Relaxed structures from a DFT study of the Σ97 (978)[11-2] symmetric tilt grain boundary in bcc Ta

They can include metastable forms and reference structures, such as a clean host or a free molecule. Learned potentials proposed many of the starting structures, and made any amorphous part.

One form of the boundary (Ta214), relaxed in r2SCAN:
214
Lattice="10.7935 9.396 0 -5.3967 9.396 0 0 0 25.7005" pbc="T T T"
Ta -0.72 1.27 0.017
Ta 6.05 8.336 0.161
Ta -2.113 8.413 0.245
Ta 4.676 15.46 0.335
Ta -2.081 3.743 0.495
Ta 1.98 6.028 0.495
Ta 4.687 10.758 0.74
Ta 0.603 13.079 0.654
Ta -3.409 10.841 1.033
Ta 0.627 8.538 1.194
Ta 8.696 8.465 1.186
Ta 4.646 6.103 1.446
Ta 3.301 13.167 1.523
Ta 0.639 3.78 1.728
Ta 7.434 10.88 1.766
Ta -3.436 6.345 1.924
Ta -0.692 10.909 1.91
Ta 3.352 8.533 2.035
Ta 1.933 15.535 2.028
Ta -4.863 8.765 2.122
Ta -0.591 6.315 2.164
Ta 5.979 13.272 2.199
Ta 3.267 3.84 2.828
Ta 1.965 10.915 2.917
Ta -0.711 1.616 3.128
Ta 6.146 8.632 3.081
Ta -2.046 8.833 3.071
Ta 4.584 15.795 3.114
Ta -2.014 3.991 3.159
Ta 2.029 6.319 3.264
Ta 4.725 11.059 3.352
Ta 0.648 13.379 3.427
Ta 0.552 8.541 4.306
Ta 4.696 6.347 4.54
Ta 2.103 15.901 4.548
Ta 0.589 4.271 4.591
Ta -1.733 6.464 4.58
Ta -4.227 7.909 4.619
Ta -0.653 11.145 4.632
Ta 7.361 11.248 4.577
Ta 3.51 13.417 4.57
Ta 6.541 14.366 4.592
Ta 1.863 1.634 4.708
Ta 3.428 8.847 4.677
Ta 9.033 8.893 4.862
Ta 4.825 11.199 5.904
Ta -1.951 3.989 5.985
Ta 3.329 4.01 6.023
Ta 2.058 6.513 5.969
Ta 6.191 8.725 6.043
Ta 0.787 13.5 6.018
Ta -1.933 8.862 6.092
Ta 2.033 11.016 6.101
Ta 4.682 15.8 6.109
Ta -0.593 1.646 6.223
Ta -0.536 6.343 6.987
Ta 6.109 13.32 7.01
Ta -4.726 8.79 7.135
Ta 2.091 15.742 7.116
Ta -3.328 6.37 7.313
Ta 3.48 8.651 7.258
Ta -0.65 11.058 7.318
Ta 7.555 10.92 7.409
Ta 0.761 3.88 7.451
Ta 4.758 6.207 7.696
Ta 3.381 13.291 7.665
Ta 0.712 8.655 7.941
Ta 8.848 8.57 8.081
Ta -3.309 10.925 8.154
Ta 4.81 10.879 8.505
Ta 0.708 13.219 8.647
Ta -1.943 3.82 8.666
Ta 2.062 6.172 8.702
Ta -1.978 8.515 8.926
Ta 4.799 15.551 8.896
Ta 6.161 8.46 9.035
Ta -0.577 1.374 9.223
Ta 2.054 10.784 9.244
Ta 3.389 3.75 9.339
Ta -0.619 6.09 9.678
Ta 6.133 13.098 9.654
Ta 2.083 15.459 9.84
Ta -4.664 8.413 9.949
Ta 3.428 8.388 9.954
Ta -0.648 10.736 10.139
Ta 0.75 3.631 10.336
Ta 7.531 10.674 10.26
Ta 3.4 13.021 10.533
Ta -3.322 5.99 10.586
Ta 4.775 5.976 10.623
Ta 0.716 8.351 10.827
Ta 8.849 8.284 10.97
Ta -3.334 10.621 11.102
Ta 4.781 10.563 11.216
Ta 0.729 12.95 11.433
Ta -1.934 3.488 11.461
Ta 2.11 5.888 11.511
Ta 4.778 15.282 11.726
Ta -2.011 8.236 11.787
Ta 6.144 8.167 11.902
Ta -0.59 1.07 12.131
Ta 2.059 10.538 12.104
Ta 3.428 3.475 12.2
Ta 6.129 12.801 12.337
Ta -0.6 5.809 12.379
Ta 2.098 15.169 12.681
Ta 3.425 8.115 12.783
Ta 6.116 17.522 12.867
Ta -0.653 10.456 13.012
Ta 7.51 10.379 13.095
Ta 0.721 3.332 13.185
Ta 3.417 12.764 13.345
Ta 7.477 15.049 13.345
Ta 4.794 5.713 13.504
Ta 0.71 8.034 13.591
Ta 8.806 7.951 13.883
Ta -3.3 10.327 14.037
Ta 4.77 10.254 14.045
Ta 0.751 12.689 14.296
Ta 2.096 5.625 14.373
Ta -2.037 7.912 14.617
Ta 4.758 15.012 14.578
Ta 6.089 7.883 14.76
Ta 8.833 12.447 14.774
Ta 3.464 3.257 14.878
Ta 2.045 10.259 14.885
Ta -0.582 5.52 15.049
Ta 10.26 10.027 14.972
Ta 5.987 12.477 15.015
Ta 2.13 14.952 15.678
Ta 3.432 7.877 15.768
Ta 7.443 9.959 15.921
Ta -0.749 10.16 15.931
Ta 0.813 2.997 15.964
Ta 7.411 14.801 16.009
Ta 6.107 17.176 15.979
Ta 3.368 12.473 16.114
Ta 0.672 7.733 16.202
Ta 4.749 5.413 16.278
Ta 4.844 10.251 17.156
Ta 3.293 2.891 17.398
Ta -1.144 4.426 17.442
Ta 1.886 5.375 17.42
Ta -1.964 7.544 17.427
Ta 7.13 12.328 17.43
Ta 0.701 12.445 17.391
Ta 4.808 14.521 17.441
Ta 6.05 7.647 17.482
Ta 1.968 9.945 17.527
Ta 9.624 10.883 17.469
Ta 3.533 17.158 17.559
Ta -3.636 9.899 17.712
Ta 0.572 7.593 18.754
Ta 3.339 12.279 18.82
Ta 7.348 14.803 18.835
Ta 4.61 5.292 18.868
Ta 7.33 9.93 18.942
Ta -0.795 10.067 18.893
Ta 2.067 14.782 18.873
Ta 0.715 2.992 18.96
Ta 3.364 7.776 18.951
Ta 5.99 17.146 19.073
Ta 5.933 12.449 19.837
Ta -0.712 5.472 19.861
Ta 3.306 3.05 19.966
Ta 10.122 10.002 19.985
Ta 1.917 10.141 20.109
Ta 6.046 7.734 20.169
Ta 8.725 12.422 20.163
Ta -2.158 7.872 20.259
Ta 4.636 14.912 20.301
Ta 2.016 5.501 20.516
Ta 0.639 12.585 20.546
Ta 4.684 10.137 20.791
Ta -3.452 10.222 20.931
Ta 8.706 7.867 21.004
Ta 0.587 7.913 21.356
Ta 4.689 5.573 21.497
Ta 7.34 14.972 21.516
Ta 3.335 12.62 21.553
Ta 0.597 3.241 21.746
Ta 7.375 10.277 21.776
Ta -0.764 10.332 21.885
Ta 3.343 8.008 22.095
Ta 5.973 17.418 22.073
Ta 2.008 15.042 22.189
Ta -0.737 5.694 22.504
Ta 6.015 12.702 22.529
Ta 3.313 3.333 22.69
Ta 1.969 10.404 22.804
Ta 10.061 10.379 22.799
Ta 6.045 8.056 22.989
Ta -2.134 8.118 23.11
Ta 4.647 15.161 23.187
Ta 1.997 5.771 23.383
Ta 8.719 12.802 23.436
Ta 0.622 12.816 23.473
Ta 4.681 10.441 23.677
Ta -3.452 10.508 23.82
Ta 8.731 8.171 23.952
Ta 0.616 8.229 24.066
Ta 4.667 5.842 24.283
Ta 7.331 15.304 24.311
Ta 3.287 12.904 24.361
Ta 0.619 3.51 24.576
Ta 7.408 10.556 24.638
Ta -0.747 10.625 24.752
Ta 3.337 8.254 24.955
Ta 1.969 15.317 25.05
Ta 5.987 17.722 24.982
Ta -0.732 5.991 25.187
Ta 5.996 12.983 25.229
Ta 3.299 3.623 25.532
Ta 1.971 10.677 25.633

One form of the boundary (Ta106), relaxed in r2SCAN:
106
Lattice="8.0951 0 0 2.6984 9.396 0 0 0 25.4272" pbc="T T T"
Ta 9.472 6.854 0.229
Ta 5.408 4.539 0.489
Ta 1.354 2.21 0.74
Ta 8.102 9.271 0.947
Ta 4.071 6.948 1.208
Ta 8.094 4.624 1.415
Ta 4.064 2.293 1.599
Ta 10.787 9.389 1.905
Ta 6.738 7.038 2.174
Ta 2.732 4.715 2.388
Ta 6.763 2.404 2.622
Ta 2.69 0.055 2.831
Ta 9.454 7.142 3.018
Ta 5.39 4.859 3.382
Ta 1.313 2.479 3.597
Ta 5.44 0.138 3.812
Ta 4.038 7.281 4.063
Ta 8.134 4.912 4.198
Ta 4.035 2.53 4.272
Ta 8.09 0.326 4.821
Ta 6.66 7.282 5.125
Ta 2.773 5.012 5.293
Ta 6.72 2.767 5.426
Ta 2.776 0.391 5.586
Ta 9.413 7.413 5.656
Ta 1.27 2.721 6.739
Ta 5.51 0.469 6.776
Ta 4.095 2.916 6.791
Ta 8.16 5.234 6.845
Ta 3.961 7.745 6.822
Ta 5.364 5.372 7.217
Ta 2.747 0.638 8.193
Ta 6.716 3.001 8.228
Ta 9.482 7.681 8.177
Ta 2.735 5.229 8.285
Ta 6.695 7.583 8.36
Ta 8.106 0.635 8.829
Ta 4.057 2.933 9.352
Ta 8.042 5.246 9.483
Ta 4.052 7.561 9.608
Ta 5.434 0.491 9.792
Ta 1.304 2.799 10.028
Ta 5.371 5.172 10.325
Ta 9.439 7.477 10.732
Ta 2.671 0.409 10.871
Ta 6.751 2.724 11.06
Ta 2.701 5.034 11.278
Ta 6.706 7.371 11.491
Ta 8.085 0.335 11.768
Ta 4.033 2.641 12.06
Ta 8.074 4.956 12.25
Ta 4.045 7.277 12.474
Ta 5.401 0.223 12.706
Ta 1.321 2.542 12.942
Ta 5.386 4.857 13.202
Ta 9.44 7.186 13.453
Ta 2.692 0.125 13.661
Ta 6.723 2.448 13.922
Ta 2.699 4.772 14.128
Ta 6.73 7.103 14.313
Ta 0.007 0.007 14.619
Ta 4.056 2.358 14.888
Ta 8.062 4.681 15.101
Ta 4.031 6.992 15.336
Ta 8.104 9.341 15.544
Ta 1.34 2.254 15.731
Ta 5.404 4.537 16.095
Ta 9.48 6.917 16.311
Ta 5.353 9.258 16.526
Ta 6.756 2.115 16.776
Ta 2.66 4.484 16.912
Ta 6.759 6.866 16.986
Ta 2.703 9.07 17.535
Ta 4.134 2.114 17.839
Ta 8.02 4.384 18.007
Ta 4.073 6.629 18.139
Ta 8.017 9.005 18.3
Ta 1.38 1.983 18.37
Ta 6.832 1.651 19.535
Ta 6.699 6.48 19.505
Ta 9.523 6.675 19.453
Ta 5.284 8.927 19.489
Ta 2.634 4.162 19.558
Ta 5.43 4.024 19.931
Ta 1.312 1.715 20.891
Ta 4.077 6.395 20.942
Ta 8.047 8.758 20.906
Ta 8.059 4.167 20.998
Ta 4.098 1.813 21.074
Ta 2.687 8.761 21.542
Ta 6.737 6.463 22.066
Ta 2.751 4.15 22.196
Ta 6.742 1.835 22.321
Ta 5.36 8.905 22.505
Ta 9.49 6.597 22.742
Ta 5.423 4.224 23.039
Ta 1.354 1.919 23.446
Ta 8.122 8.987 23.584
Ta 4.042 6.672 23.773
Ta 8.092 4.362 23.991
Ta 4.087 2.025 24.204
Ta 2.708 9.061 24.481
Ta 6.76 6.755 24.774
Ta 2.72 4.44 24.964
Ta 6.748 2.119 25.188
Ta 5.393 9.173 25.419

One form of the boundary (Ta106), relaxed in r2SCAN:
106
Lattice="8.0951 0 0 2.6984 9.396 0 0 0 25.3865" pbc="T T T"
Ta 6.039 5.503 0.109
Ta 1.944 3.205 0.321
Ta 6.044 0.88 0.492
Ta 4.678 7.907 0.905
Ta 8.732 5.606 1.067
Ta 4.674 3.29 1.267
Ta 0.599 0.959 1.508
Ta 7.388 8.008 1.749
Ta 3.329 5.699 2.056
Ta 7.364 3.417 2.216
Ta 3.296 1.049 2.48
Ta 10.09 8.101 2.726
Ta 6.035 5.798 2.99
Ta 1.954 3.474 3.149
Ta 6.01 1.154 3.277
Ta 4.65 8.197 3.719
Ta 8.751 5.886 3.95
Ta 4.667 3.594 4.144
Ta 0.615 1.236 4.356
Ta 7.364 8.3 4.562
Ta 3.331 6.007 4.981
Ta 7.339 3.719 5.154
Ta 3.255 1.3 5.328
Ta 10.097 8.408 5.572
Ta 1.973 3.726 5.83
Ta 6.089 6.139 5.783
Ta 5.975 1.398 5.891
Ta 4.603 8.447 6.717
Ta 8.848 6.253 6.928
Ta 4.695 3.987 6.961
Ta 0.649 1.604 7.119
Ta 7.414 8.687 7.262
Ta 6.093 1.884 8.346
Ta 2.143 4.143 8.337
Ta 3.322 1.654 8.44
Ta 6.121 6.529 8.432
Ta 10.135 8.812 8.458
Ta 7.482 4.213 8.821
Ta 3.419 6.523 8.973
Ta 0.675 1.845 9.834
Ta 7.498 8.874 9.838
Ta 4.767 4.159 9.882
Ta 8.865 6.431 10.022
Ta 4.716 8.78 10.148
Ta 6.12 1.77 10.91
Ta 2.061 4.087 10.969
Ta 6.114 6.398 11.133
Ta 10.206 8.678 11.337
Ta 3.382 1.641 11.564
Ta 7.464 4.014 11.865
Ta 3.422 6.294 12.02
Ta 7.476 8.621 12.438
Ta 0.727 1.548 12.606
Ta 4.754 3.893 12.802
Ta 8.849 6.191 13.014
Ta 4.75 8.516 13.186
Ta 6.116 1.489 13.599
Ta 2.062 3.79 13.76
Ta 6.119 6.106 13.96
Ta 10.194 8.437 14.201
Ta 3.405 1.388 14.442
Ta 7.464 3.697 14.749
Ta 3.43 5.979 14.909
Ta 7.497 8.347 15.173
Ta 0.704 1.295 15.419
Ta 4.759 3.598 15.684
Ta 8.84 5.922 15.842
Ta 4.783 8.242 15.97
Ta 6.143 1.199 16.412
Ta 2.043 3.51 16.644
Ta 6.127 5.802 16.838
Ta 10.179 8.16 17.049
Ta 3.429 1.096 17.255
Ta 7.462 3.389 17.674
Ta 3.454 5.677 17.847
Ta 7.538 8.096 18.022
Ta 0.696 0.988 18.265
Ta 4.704 3.257 18.476
Ta 8.821 5.67 18.523
Ta 4.818 7.998 18.584
Ta 6.191 0.949 19.411
Ta 1.945 3.143 19.621
Ta 6.099 5.409 19.655
Ta 10.144 7.792 19.812
Ta 3.38 0.709 19.955
Ta 8.651 5.253 21.03
Ta 4.7 7.512 21.039
Ta 4.672 2.867 21.125
Ta 7.471 7.742 21.133
Ta 0.658 0.584 21.151
Ta 3.311 5.183 21.514
Ta 7.375 2.873 21.666
Ta 3.296 0.522 22.531
Ta 10.119 7.551 22.527
Ta 6.027 5.237 22.575
Ta 1.929 2.965 22.715
Ta 6.077 0.616 22.841
Ta 4.673 7.626 23.603
Ta 8.732 5.309 23.663
Ta 4.679 2.998 23.826
Ta 0.587 0.718 24.03
Ta 7.411 7.755 24.257
Ta 3.329 5.382 24.559
Ta 7.371 3.102 24.713
Ta 3.318 0.775 25.132
Ta 10.067 7.848 25.299

One form of the boundary (Ta106), relaxed in r2SCAN:
106
Lattice="8.0951 0 0 2.6984 9.396 0 0 0 25.3865" pbc="T T T"
Ta 5.996 5.657 0.206
Ta 1.991 3.311 0.448
Ta 6.028 1.001 0.754
Ta 4.665 8.115 0.914
Ta 8.693 5.747 1.178
Ta 4.693 3.403 1.424
Ta 0.638 1.1 1.689
Ta 7.35 8.173 1.848
Ta 3.312 5.853 1.975
Ta 7.348 3.499 2.417
Ta 3.354 1.189 2.649
Ta 10.063 8.292 2.843
Ta 6.011 5.934 3.054
Ta 1.967 3.602 3.261
Ta 6.03 1.309 3.68
Ta 4.641 8.417 3.852
Ta 8.652 5.998 4.027
Ta 4.701 3.711 4.27
Ta 0.693 1.441 4.481
Ta 7.369 8.424 4.528
Ta 3.276 6.097 4.589
Ta 7.301 3.749 5.416
Ta 3.452 1.555 5.626
Ta 10.091 8.685 5.66
Ta 6.046 6.302 5.817
Ta 2.017 3.989 5.96
Ta 3.395 6.582 7.044
Ta 7.54 8.841 7.036
Ta 0.725 1.831 7.13
Ta 8.719 6.352 7.138
Ta 4.739 4.114 7.156
Ta 4.784 8.911 7.519
Ta 6.117 1.825 7.672
Ta 2.101 4.175 8.536
Ta 6.072 6.543 8.532
Ta 10.164 8.857 8.58
Ta 3.468 1.733 8.721
Ta 7.415 4.081 8.847
Ta 3.422 6.468 9.608
Ta 7.458 8.784 9.668
Ta 0.718 1.7 9.832
Ta 4.809 3.979 10.036
Ta 8.779 6.339 10.262
Ta 4.766 8.712 10.564
Ta 6.121 1.595 10.719
Ta 2.079 3.922 11.137
Ta 6.124 6.245 11.304
Ta 10.151 8.591 11.501
Ta 3.452 1.492 11.712
Ta 7.448 3.818 11.884
Ta 3.417 6.187 12.297
Ta 7.459 8.487 12.459
Ta 0.723 1.408 12.659
Ta 4.797 3.739 12.899
Ta 8.802 6.085 13.141
Ta 4.766 8.395 13.448
Ta 6.128 1.281 13.608
Ta 2.101 3.649 13.872
Ta 6.101 5.993 14.117
Ta 10.155 8.296 14.382
Ta 3.443 1.223 14.541
Ta 7.482 3.543 14.668
Ta 3.445 5.897 15.111
Ta 7.44 8.207 15.342
Ta 0.73 1.104 15.536
Ta 4.782 3.462 15.747
Ta 8.826 5.794 15.954
Ta 4.764 8.087 16.373
Ta 6.153 0.979 16.545
Ta 2.142 3.398 16.72
Ta 6.093 5.685 16.963
Ta 3.424 0.972 17.221
Ta 10.101 7.955 17.174
Ta 7.517 3.299 17.283
Ta 3.492 5.647 18.109
Ta 7.342 7.841 18.319
Ta 0.702 0.711 18.353
Ta 4.748 3.094 18.51
Ta 8.776 5.407 18.654
Ta 3.254 0.555 19.729
Ta 7.398 2.814 19.737
Ta 2.075 3.044 19.831
Ta 6.055 5.282 19.85
Ta 10.069 7.565 19.823
Ta 6.01 0.485 20.213
Ta 4.676 7.571 20.365
Ta 4.722 2.853 21.225
Ta 8.693 5.221 21.229
Ta 0.63 0.539 21.273
Ta 7.325 7.663 21.414
Ta 3.379 5.315 21.54
Ta 7.371 2.928 22.301
Ta 3.336 0.612 22.361
Ta 10.076 7.696 22.525
Ta 5.984 5.417 22.729
Ta 2.015 3.057 22.956
Ta 6.028 0.684 23.257
Ta 4.673 7.801 23.412
Ta 8.714 5.474 23.83
Ta 4.67 3.151 23.998
Ta 0.642 0.805 24.194
Ta 7.341 7.904 24.406
Ta 3.345 5.578 24.577
Ta 7.376 3.209 24.99
Ta 3.335 0.909 25.152
Ta 10.071 7.988 25.352

One form of the boundary (Ta212), relaxed in r2SCAN:
212
Lattice="10.7935 9.396 0 -5.3967 9.396 0 0 0 25.4825" pbc="T T T"
Ta -0.657 1.221 0.002
Ta 6.119 8.272 0.222
Ta -2.048 8.351 0.205
Ta 4.704 15.404 0.361
Ta -2.021 3.671 0.532
Ta 2.055 5.962 0.483
Ta 4.735 10.717 0.738
Ta 0.658 13.053 0.662
Ta -3.353 10.79 0.99
Ta 8.723 8.377 1.245
Ta 0.688 8.458 1.18
Ta 4.783 6.057 1.495
Ta 3.291 13.194 1.587
Ta 0.695 3.71 1.726
Ta -3.378 6.237 1.845
Ta 7.481 10.783 1.813
Ta -0.651 10.841 1.862
Ta 3.406 8.466 2.025
Ta -4.81 8.658 2.018
Ta -0.541 6.221 2.174
Ta 6.02 13.197 2.215
Ta 1.973 15.565 2.527
Ta 3.31 3.781 2.813
Ta 1.988 10.859 2.897
Ta -0.644 1.478 3.031
Ta -2.02 8.76 3.01
Ta 6.127 8.596 3.117
Ta 4.625 15.74 3.106
Ta -1.973 3.888 3.194
Ta 2.116 6.252 3.225
Ta 4.713 11.02 3.331
Ta 0.66 13.281 3.385
Ta 0.549 8.408 4.269
Ta 4.813 6.333 4.51
Ta -1.791 6.436 4.542
Ta -4.26 7.951 4.542
Ta 3.419 13.474 4.52
Ta 0.58 4.291 4.564
Ta 8.789 8.747 4.552
Ta -0.636 11.056 4.589
Ta 7.345 11.229 4.577
Ta 6.536 14.343 4.569
Ta 1.895 1.653 4.677
Ta 3.401 8.787 4.656
Ta 2.068 6.481 5.927
Ta 4.744 11.262 5.858
Ta 0.754 13.506 5.915
Ta -0.668 1.631 6.019
Ta -1.978 4.022 6
Ta 3.316 4.001 5.992
Ta 6.088 8.788 5.997
Ta -1.963 8.857 6.03
Ta 1.986 11.021 6.043
Ta 4.667 15.82 6.011
Ta 2.019 15.846 6.598
Ta -0.543 6.373 6.925
Ta -4.765 8.832 7.03
Ta 6.037 13.368 6.982
Ta 3.423 8.696 7.232
Ta -3.353 6.409 7.28
Ta -0.717 11.097 7.263
Ta 0.721 3.895 7.388
Ta 7.475 10.963 7.358
Ta 3.279 13.408 7.525
Ta 4.785 6.268 7.552
Ta 8.752 8.566 7.863
Ta 0.664 8.689 7.869
Ta -3.368 10.958 8.072
Ta 4.731 10.938 8.449
Ta 0.647 13.288 8.525
Ta -2.01 3.877 8.644
Ta 2.021 6.204 8.654
Ta 4.707 15.619 8.761
Ta 6.115 8.482 8.901
Ta -2.025 8.561 8.867
Ta -0.633 1.414 9.084
Ta 1.984 10.85 9.157
Ta 3.351 3.789 9.264
Ta -0.659 6.135 9.626
Ta 6.056 13.18 9.592
Ta 2.01 15.519 9.641
Ta -4.727 8.466 9.834
Ta 3.377 8.428 9.898
Ta 7.461 10.715 10.149
Ta -0.712 10.789 10.091
Ta 0.71 3.663 10.257
Ta 3.312 13.099 10.415
Ta 4.734 6.012 10.527
Ta -3.374 6.062 10.513
Ta 0.668 8.386 10.748
Ta 8.785 8.321 10.803
Ta -3.385 10.677 11.028
Ta 4.709 10.633 11.13
Ta 0.645 13.005 11.335
Ta -2.004 3.547 11.376
Ta 2.07 5.902 11.454
Ta 4.696 15.345 11.594
Ta -2.057 8.292 11.724
Ta 6.096 8.219 11.752
Ta -0.641 1.131 11.989
Ta 1.987 10.596 12.012
Ta 3.391 3.508 12.227
Ta 6.056 12.877 12.247
Ta -0.655 5.837 12.315
Ta 2.022 15.221 12.547
Ta 3.382 8.152 12.689
Ta 6.054 17.571 12.743
Ta 7.445 10.441 12.946
Ta -0.722 10.52 12.964
Ta 0.693 3.388 13.102
Ta 3.342 12.83 13.224
Ta 7.418 15.121 13.274
Ta 4.738 5.739 13.403
Ta 0.661 8.075 13.479
Ta 8.75 8.002 13.731
Ta 4.709 10.334 13.921
Ta -3.327 10.415 13.986
Ta 0.613 12.735 14.237
Ta 2.106 5.598 14.329
Ta 4.702 15.082 14.467
Ta -2.084 8.009 14.555
Ta 6.048 7.951 14.603
Ta 8.774 12.555 14.587
Ta 10.206 10.134 14.759
Ta 1.991 10.326 14.766
Ta 5.938 12.571 14.915
Ta -0.623 5.595 14.956
Ta 3.423 3.227 15.268
Ta 3.409 7.933 15.638
Ta 2.086 15.011 15.554
Ta 0.772 3.052 15.848
Ta 7.417 10.032 15.751
Ta 6.041 17.314 15.773
Ta -0.731 10.196 15.859
Ta 7.37 14.904 15.935
Ta 3.28 12.54 15.966
Ta 4.737 5.511 16.126
Ta 0.683 7.772 16.072
Ta 4.848 10.384 17.011
Ta -1.139 4.449 17.31
Ta 1.977 5.318 17.261
Ta -1.949 7.563 17.318
Ta 6.033 7.736 17.33
Ta -3.392 10.045 17.293
Ta 9.657 10.841 17.283
Ta 7.188 12.356 17.283
Ta 0.584 12.459 17.251
Ta 4.816 14.501 17.306
Ta 1.996 10.005 17.398
Ta 3.502 17.139 17.419
Ta 0.653 7.53 18.6
Ta 4.643 5.286 18.656
Ta -0.691 10.004 18.738
Ta 3.328 12.311 18.668
Ta 2.081 14.791 18.734
Ta 7.375 14.77 18.741
Ta 0.729 2.972 18.753
Ta 3.411 7.771 18.784
Ta 7.36 9.935 18.771
Ta 6.065 17.161 18.76
Ta 3.378 2.946 19.34
Ta -0.64 5.424 19.723
Ta 5.939 12.419 19.666
Ta 10.161 9.96 19.772
Ta 6.113 7.695 20.004
Ta 1.973 10.096 19.974
Ta 8.749 12.383 20.021
Ta -2.078 7.829 20.099
Ta 4.675 14.897 20.13
Ta 2.118 5.384 20.267
Ta 0.612 12.524 20.293
Ta 4.733 10.103 20.61
Ta -3.355 10.226 20.605
Ta 8.765 7.834 20.813
Ta 0.665 7.854 21.191
Ta 4.75 5.504 21.266
Ta 3.376 12.588 21.395
Ta 7.407 14.915 21.385
Ta 0.69 3.173 21.502
Ta 7.422 10.231 21.609
Ta -0.718 10.31 21.642
Ta 6.03 17.378 21.825
Ta 3.413 7.942 21.898
Ta 2.046 15.003 22.006
Ta -0.659 5.612 22.333
Ta 3.387 3.273 22.382
Ta 6.056 12.657 22.368
Ta 10.123 10.326 22.575
Ta 2.019 10.364 22.639
Ta 6.109 8.003 22.832
Ta -2.064 8.077 22.891
Ta 4.687 15.129 22.998
Ta 2.085 5.693 23.156
Ta 8.771 12.73 23.255
Ta 0.663 12.78 23.268
Ta 4.729 10.406 23.489
Ta -3.388 10.471 23.544
Ta 8.781 8.115 23.769
Ta 0.688 8.159 23.872
Ta 4.752 5.787 24.076
Ta 7.4 15.245 24.117
Ta 3.327 12.89 24.195
Ta 0.7 3.447 24.335
Ta 7.454 10.5 24.465
Ta -0.7 10.573 24.494
Ta 6.038 17.661 24.73
Ta 3.41 8.196 24.753
Ta -0.659 5.915 24.988
Ta 2.006 15.284 24.969
Ta 6.052 12.955 25.056
Ta 3.375 3.571 25.288
Ta 2.014 10.64 25.43
